Relaxed structures: Pm-3m CsAu(100) on P3121 Te(10-10)

6 cells of CsAu(100) on 4 of Te(10-10), with [011] along [0001]; the film is strained by +0.0% and −0.1% in the plane and +0.1% along its normal. The learned potential PET-MAD placed the film on the substrate, for up to three pairs of terminations. DFT then relaxed up to 6 Å on each side of the interface, with the rest of the substrate held and the rest of the film rigid, and the same atoms of each slab alone.

The interface (36 Au, 36 Cs and 72 Te atoms), relaxed in r2SCAN+rVV10:
144
Lattice="0 5.9503 0 -17.8663 0 0 0 0 61.44" pbc="T T F"
Te -15.118 5.838 6.94
Te -10.651 5.838 6.94
Te -6.184 5.838 6.94
Te -1.718 5.838 6.94
Te -16.798 1.902 7.853
Te -12.331 1.902 7.853
Te -7.864 1.902 7.853
Te -3.398 1.902 7.853
Te -15.049 3.876 8.965
Te -10.583 3.876 8.965
Te -6.116 3.876 8.965
Te -1.65 3.876 8.965
Te -17.294 5.936 10.861
Te -12.827 5.936 10.861
Te -8.361 5.936 10.861
Te -3.894 5.936 10.861
Te -14.585 1.983 11.874
Te -10.118 1.983 11.874
Te -5.651 1.983 11.874
Te -1.185 1.983 11.874
Te -17.274 3.967 12.9
Te -12.807 3.967 12.9
Te -8.341 3.967 12.9
Te -3.874 3.967 12.9
Te -15.041 0 14.716
Te -10.574 0 14.716
Te -6.107 0 14.716
Te -1.641 0 14.716
Te -16.818 1.983 15.742
Te -12.351 1.983 15.742
Te -7.885 1.983 15.742
Te -3.418 1.983 15.742
Te -15.041 3.967 16.769
Te -10.574 3.967 16.769
Te -6.107 3.967 16.769
Te -1.641 3.967 16.769
Te -17.274 0 18.584
Te -12.807 0 18.584
Te -8.341 0 18.584
Te -3.874 0 18.584
Te -14.585 1.983 19.611
Te -10.118 1.983 19.611
Te -5.651 1.983 19.611
Te -1.185 1.983 19.611
Te -17.274 3.967 20.637
Te -12.807 3.967 20.637
Te -8.341 3.967 20.637
Te -3.874 3.967 20.637
Te -15.041 0 22.453
Te -10.574 0 22.453
Te -6.107 0 22.453
Te -1.641 0 22.453
Te -16.818 1.983 23.479
Te -12.351 1.983 23.479
Te -7.885 1.983 23.479
Te -3.418 1.983 23.479
Te -14.986 3.93 24.431
Te -6.121 3.99 24.541
Te -1.681 3.992 24.499
Te -10.602 4.001 24.576
Te -8.619 0.036 26.194
Te -13.36 0.924 26.35
Te -16.299 0.131 26.499
Te -3.716 0.4 26.785
Te -10.588 1.798 27.04
Te -17.482 2.357 27.753
Te -5.372 2.435 27.802
Te -14.623 3.093 28.456
Te -8.371 4.411 28.575
Au -6.877 0.572 28.748
Te -12.056 4.518 28.847
Au -13.922 0.541 29.043
Au -0.986 0.651 29.12
Te -2.98 4.944 29.096
Te -15.924 4.938 30.187
Cs -10.112 1.518 30.898
Cs -4.047 1.816 31.379
Cs -6.874 4.65 31.926
Cs -16.081 1.866 32.122
Cs -1.099 4.585 32.154
Cs -12.989 4.645 32.338
Au -7.13 1.681 33.831
Au -9.871 4.738 33.87
Au -1.259 1.64 34.02
Au -4.065 4.766 33.977
Au -13.003 1.688 34.089
Au -16.044 4.773 34.185
Cs -16.018 1.732 36.106
Cs -10.062 1.732 36.106
Cs -4.107 1.732 36.106
Cs -13.04 4.707 36.106
Cs -7.085 4.707 36.106
Cs -1.129 4.707 36.106
Au -13.04 1.732 38.213
Au -7.085 1.732 38.213
Au -1.129 1.732 38.213
Au -16.018 4.707 38.213
Au -10.062 4.707 38.213
Au -4.107 4.707 38.213
Cs -16.018 1.732 40.32
Cs -10.062 1.732 40.32
Cs -4.107 1.732 40.32
Cs -13.04 4.707 40.32
Cs -7.085 4.707 40.32
Cs -1.129 4.707 40.32
Au -13.04 1.732 42.427
Au -7.085 1.732 42.427
Au -1.129 1.732 42.427
Au -16.018 4.707 42.427
Au -10.062 4.707 42.427
Au -4.107 4.707 42.427
Cs -16.018 1.732 44.534
Cs -10.062 1.732 44.534
Cs -4.107 1.732 44.534
Cs -13.04 4.707 44.534
Cs -7.085 4.707 44.534
Cs -1.129 4.707 44.534
Au -13.04 1.732 46.641
Au -7.085 1.732 46.641
Au -1.129 1.732 46.641
Au -16.018 4.707 46.641
Au -10.062 4.707 46.641
Au -4.107 4.707 46.641
Cs -16.018 1.732 48.748
Cs -10.062 1.732 48.748
Cs -4.107 1.732 48.748
Cs -13.04 4.707 48.748
Cs -7.085 4.707 48.748
Cs -1.129 4.707 48.748
Au -16.023 4.702 50.778
Au -10.068 4.702 50.778
Au -4.113 4.702 50.778
Au -13.051 1.732 50.871
Au -7.096 1.732 50.871
Au -1.14 1.732 50.871
Cs -16.02 1.725 52.946
Cs -10.065 1.725 52.946
Cs -4.109 1.725 52.946
Cs -13.033 4.71 52.953
Cs -7.077 4.71 52.953
Cs -1.122 4.71 52.953
Au -16.019 4.704 54.655
Au -10.064 4.704 54.655
Au -4.108 4.704 54.655

The strained slab of Pm-3m CsAu(100) alone (36 Au and 36 Cs atoms), relaxed in r2SCAN+rVV10:
72
Lattice="0 5.9503 0 -17.8663 0 0 0 0 38.4" pbc="T T F"
Au -13.046 1.795 6.997
Au -7.093 1.786 6.997
Au -1.14 1.766 6.996
Cs -16.026 1.78 8.677
Cs -10.07 1.772 8.683
Cs -4.116 1.777 8.683
Cs -1.146 4.743 8.684
Cs -13.053 4.768 8.685
Cs -7.098 4.761 8.682
Au -10.074 4.75 10.739
Au -16.032 4.756 10.737
Au -4.122 4.754 10.74
Au -13.051 1.786 10.823
Au -7.095 1.783 10.823
Au -1.139 1.775 10.823
Cs -16.029 1.781 12.873
Cs -10.073 1.781 12.873
Cs -4.118 1.781 12.873
Cs -13.051 4.756 12.873
Cs -7.096 4.756 12.873
Cs -1.14 4.756 12.873
Au -13.051 1.781 14.98
Au -7.096 1.781 14.98
Au -1.14 1.781 14.98
Au -16.029 4.756 14.98
Au -10.073 4.756 14.98
Au -4.118 4.756 14.98
Cs -16.029 1.781 17.087
Cs -10.073 1.781 17.087
Cs -4.118 1.781 17.087
Cs -13.051 4.756 17.087
Cs -7.096 4.756 17.087
Cs -1.14 4.756 17.087
Au -13.051 1.781 19.194
Au -7.096 1.781 19.194
Au -1.14 1.781 19.194
Au -16.029 4.756 19.194
Au -10.073 4.756 19.194
Au -4.118 4.756 19.194
Cs -16.029 1.781 21.301
Cs -10.073 1.781 21.301
Cs -4.118 1.781 21.301
Cs -13.051 4.756 21.301
Cs -7.096 4.756 21.301
Cs -1.14 4.756 21.301
Au -13.051 1.781 23.408
Au -7.096 1.781 23.408
Au -1.14 1.781 23.408
Au -16.029 4.756 23.408
Au -10.073 4.756 23.408
Au -4.118 4.756 23.408
Cs -16.029 1.781 25.515
Cs -10.073 1.781 25.515
Cs -4.118 1.781 25.515
Cs -13.051 4.756 25.515
Cs -7.096 4.756 25.515
Cs -1.14 4.756 25.515
Au -16.035 4.751 27.544
Au -10.079 4.751 27.544
Au -4.124 4.751 27.544
Au -13.062 1.78 27.637
Au -7.107 1.78 27.637
Au -1.151 1.78 27.637
Cs -16.031 1.774 29.712
Cs -10.076 1.774 29.712
Cs -4.12 1.774 29.712
Cs -13.044 4.759 29.72
Cs -7.089 4.759 29.72
Cs -1.133 4.759 29.72
Au -16.03 4.753 31.421
Au -10.075 4.753 31.421
Au -4.119 4.753 31.421

The interface (36 Au, 36 Cs and 72 Te atoms), relaxed in r2SCAN+rVV10:
144
Lattice="0 5.9503 0 -17.8663 0 0 0 0 64" pbc="T T F"
Te -15.118 5.838 7.763
Te -10.651 5.838 7.763
Te -6.184 5.838 7.763
Te -1.718 5.838 7.763
Te -16.798 1.902 8.675
Te -12.331 1.902 8.675
Te -7.864 1.902 8.675
Te -3.398 1.902 8.675
Te -15.049 3.876 9.787
Te -10.583 3.876 9.787
Te -6.116 3.876 9.787
Te -1.65 3.876 9.787
Te -17.294 5.936 11.683
Te -12.827 5.936 11.683
Te -8.361 5.936 11.683
Te -3.894 5.936 11.683
Te -14.585 1.983 12.697
Te -10.118 1.983 12.697
Te -5.651 1.983 12.697
Te -1.185 1.983 12.697
Te -17.274 3.967 13.723
Te -12.807 3.967 13.723
Te -8.341 3.967 13.723
Te -3.874 3.967 13.723
Te -15.041 0 15.539
Te -10.574 0 15.539
Te -6.107 0 15.539
Te -1.641 0 15.539
Te -16.818 1.983 16.565
Te -12.351 1.983 16.565
Te -7.885 1.983 16.565
Te -3.418 1.983 16.565
Te -15.041 3.967 17.591
Te -10.574 3.967 17.591
Te -6.107 3.967 17.591
Te -1.641 3.967 17.591
Te -17.274 0 19.407
Te -12.807 0 19.407
Te -8.341 0 19.407
Te -3.874 0 19.407
Te -14.585 1.983 20.433
Te -10.118 1.983 20.433
Te -5.651 1.983 20.433
Te -1.185 1.983 20.433
Te -17.274 3.967 21.459
Te -12.807 3.967 21.459
Te -8.341 3.967 21.459
Te -3.874 3.967 21.459
Te -15.041 0 23.275
Te -10.574 0 23.275
Te -6.107 0 23.275
Te -1.641 0 23.275
Te -16.818 1.983 24.301
Te -12.351 1.983 24.301
Te -7.885 1.983 24.301
Te -3.418 1.983 24.301
Te -15.056 3.982 25.31
Te -10.587 3.987 25.314
Te -6.115 3.979 25.321
Te -1.65 3.972 25.321
Te -3.87 0.033 27.138
Te -8.303 0.06 27.124
Te -12.749 0.089 27.228
Te -17.272 5.941 27.388
Te -10.065 2.08 28.143
Te -5.687 1.992 28.185
Te -14.481 2.11 28.237
Te -1.216 1.976 28.332
Te -8.333 4.049 29.162
Te -3.981 4.01 29.157
Te -12.869 4.127 29.308
Te -17.459 3.992 29.416
Cs -15.82 0.783 31.564
Cs -3.785 0.953 31.6
Cs -9.923 0.72 31.68
Au -15.857 3.771 33.334
Au -6.859 0.93 33.38
Au -12.885 0.977 33.436
Au -3.905 3.917 33.374
Au -0.879 0.946 33.472
Au -9.901 3.731 33.461
Cs -12.875 3.909 35.325
Cs -6.883 3.89 35.291
Cs -0.932 3.899 35.322
Cs -15.823 0.878 35.53
Cs -3.912 0.918 35.525
Cs -9.858 0.859 35.552
Au -12.845 0.9 37.528
Au -6.89 0.9 37.528
Au -0.934 0.9 37.528
Au -15.823 3.875 37.528
Au -9.867 3.875 37.528
Au -3.912 3.875 37.528
Cs -15.823 0.9 39.635
Cs -9.867 0.9 39.635
Cs -3.912 0.9 39.635
Cs -12.845 3.875 39.635
Cs -6.89 3.875 39.635
Cs -0.934 3.875 39.635
Au -12.845 0.9 41.742
Au -6.89 0.9 41.742
Au -0.934 0.9 41.742
Au -15.823 3.875 41.742
Au -9.867 3.875 41.742
Au -3.912 3.875 41.742
Cs -15.823 0.9 43.849
Cs -9.867 0.9 43.849
Cs -3.912 0.9 43.849
Cs -12.845 3.875 43.849
Cs -6.89 3.875 43.849
Cs -0.934 3.875 43.849
Au -12.845 0.9 45.956
Au -6.89 0.9 45.956
Au -0.934 0.9 45.956
Au -15.823 3.875 45.956
Au -9.867 3.875 45.956
Au -3.912 3.875 45.956
Cs -15.823 0.9 48.062
Cs -9.867 0.9 48.062
Cs -3.912 0.9 48.062
Cs -12.845 3.875 48.062
Cs -6.89 3.875 48.062
Cs -0.934 3.875 48.062
Au -12.845 0.9 50.169
Au -6.89 0.9 50.169
Au -0.934 0.9 50.169
Au -15.823 3.875 50.169
Au -9.867 3.875 50.169
Au -3.912 3.875 50.169
Cs -12.841 3.874 52.139
Cs -6.886 3.874 52.139
Cs -0.93 3.874 52.139
Cs -15.825 0.901 52.327
Cs -9.87 0.901 52.327
Cs -3.914 0.901 52.327
Au -12.855 0.888 54.257
Au -6.9 0.888 54.257
Au -0.944 0.888 54.257
Au -15.816 3.881 54.262
Au -9.861 3.881 54.262
Au -3.905 3.881 54.262
Cs -12.832 3.854 56.129
Cs -6.876 3.854 56.129
Cs -0.921 3.854 56.129

The strained slab of Pm-3m CsAu(100) alone (36 Au and 36 Cs atoms), relaxed in r2SCAN+rVV10:
72
Lattice="0 5.9503 0 -17.8663 0 0 0 0 38.4" pbc="T T F"
Cs -15.809 0.898 6.969
Cs -9.853 0.898 6.969
Cs -3.898 0.898 6.969
Au -12.832 0.915 8.743
Au -6.877 0.915 8.743
Au -0.922 0.915 8.743
Au -15.818 3.876 8.747
Au -9.863 3.876 8.747
Au -3.907 3.876 8.747
Cs -12.838 3.887 10.7
Cs -6.882 3.887 10.7
Cs -0.927 3.887 10.7
Cs -15.813 0.91 10.911
Cs -9.858 0.91 10.911
Cs -3.902 0.91 10.911
Au -12.837 0.911 12.879
Au -6.881 0.911 12.879
Au -0.926 0.911 12.879
Au -15.815 3.887 12.879
Au -9.859 3.887 12.879
Au -3.904 3.887 12.879
Cs -15.815 0.911 14.986
Cs -9.859 0.911 14.986
Cs -3.904 0.911 14.986
Cs -12.837 3.887 14.986
Cs -6.881 3.887 14.986
Cs -0.926 3.887 14.986
Au -12.837 0.911 17.093
Au -6.881 0.911 17.093
Au -0.926 0.911 17.093
Au -15.815 3.887 17.093
Au -9.859 3.887 17.093
Au -3.904 3.887 17.093
Cs -15.815 0.911 19.2
Cs -9.859 0.911 19.2
Cs -3.904 0.911 19.2
Cs -12.837 3.887 19.2
Cs -6.881 3.887 19.2
Cs -0.926 3.887 19.2
Au -12.837 0.911 21.308
Au -6.881 0.911 21.308
Au -0.926 0.911 21.308
Au -15.815 3.887 21.308
Au -9.859 3.887 21.308
Au -3.904 3.887 21.308
Cs -15.815 0.911 23.415
Cs -9.859 0.911 23.415
Cs -3.904 0.911 23.415
Cs -12.837 3.887 23.415
Cs -6.881 3.887 23.415
Cs -0.926 3.887 23.415
Au -12.837 0.911 25.521
Au -6.881 0.911 25.521
Au -0.926 0.911 25.521
Au -15.815 3.887 25.521
Au -9.859 3.887 25.521
Au -3.904 3.887 25.521
Cs -12.833 3.885 27.491
Cs -6.878 3.885 27.491
Cs -0.922 3.885 27.491
Cs -15.817 0.912 27.679
Cs -9.861 0.912 27.679
Cs -3.906 0.912 27.679
Au -12.847 0.9 29.609
Au -6.891 0.9 29.609
Au -0.936 0.9 29.609
Au -15.808 3.892 29.614
Au -9.852 3.892 29.614
Au -3.897 3.892 29.614
Cs -12.823 3.865 31.481
Cs -6.868 3.865 31.481
Cs -0.912 3.865 31.481
